Relaxed surfaces of LaBi3O9 (P-31m)

Miller indices refer to the conventional cell with roughly a = 5.6 Å, c = 14.9 Å. A slab's termination, or an adsorbate's site, needn't be the most stable one. Unless it was free, the lattice is the bulk crystal's, which may come from another functional.

A (0001) slab (6 Bi, 2 La and 18 O atoms), relaxed in r2SCAN+rVV10:
26
Lattice="5.5693 0 0 -2.7847 4.8232 0 0 0 27.9776" pbc="T T F"
O 3.596 0 7.802
O 0.987 1.709 7.802
O -1.798 3.114 7.802
Bi 2.785 1.608 8.792
Bi 0 3.215 8.792
O 2.095 0 10.102
O -1.048 1.815 10.102
O 1.737 3.009 10.102
La 0 0 11.175
O 3.558 0 12.853
O 1.006 1.742 12.853
O -1.779 3.081 12.853
Bi 2.785 1.608 13.989
Bi 0 3.215 13.989
O 2.011 0 15.125
O -1.006 1.742 15.125
O 1.779 3.081 15.125
La 0 0 16.803
O 3.474 0 17.876
O 1.048 1.815 17.876
O -1.737 3.009 17.876
Bi 2.785 1.608 19.186
Bi 0 3.215 19.186
O 1.974 0 20.175
O -0.987 1.709 20.175
O 1.798 3.114 20.175

A (0001) slab (12 Bi, 4 La and 36 O atoms), relaxed in r2SCAN+rVV10 with the first 28 atoms held:
52
Lattice="5.5693 0 0 -2.7847 4.8232 0 0 0 42.9125" pbc="T T F"
Bi 2.785 1.608 13.989
Bi 0 3.215 13.989
O 2.01 0 15.124
O -1.005 1.74 15.124
O 1.78 3.083 15.124
La 0 0 16.803
O 3.467 0 17.866
O 1.051 1.821 17.866
O -1.734 3.003 17.866
Bi 2.785 1.608 19.176
Bi 0 3.215 19.176
O 1.955 0 20.158
O -0.978 1.693 20.158
O 1.807 3.13 20.158
O 3.614 0 22.755
O 0.978 1.693 22.755
O -1.807 3.13 22.755
Bi 2.785 1.608 23.736
Bi 0 3.215 23.736
O 2.102 0 25.046
O -1.051 1.821 25.046
O 1.734 3.003 25.046
La 0 0 26.11
O 3.56 0 27.789
O 1.005 1.74 27.789
O -1.78 3.083 27.789
Bi 2.785 1.608 28.924
Bi 0 3.215 28.924
O 3.596 0 7.802
O 0.987 1.709 7.802
O -1.798 3.114 7.802
Bi 2.785 1.608 8.792
Bi 0 3.215 8.792
O 2.095 0 10.102
O -1.048 1.815 10.102
O 1.737 3.009 10.102
La 0 0 11.175
O 3.558 0 12.853
O 1.006 1.742 12.853
O -1.779 3.081 12.853
O 2.011 0 30.06
O -1.006 1.742 30.06
O 1.779 3.081 30.06
La 0 0 31.738
O 3.474 0 32.811
O 1.048 1.815 32.811
O -1.737 3.009 32.811
Bi 2.785 1.608 34.121
Bi 0 3.215 34.121
O 1.974 0 35.11
O -0.987 1.709 35.11
O 1.798 3.114 35.11
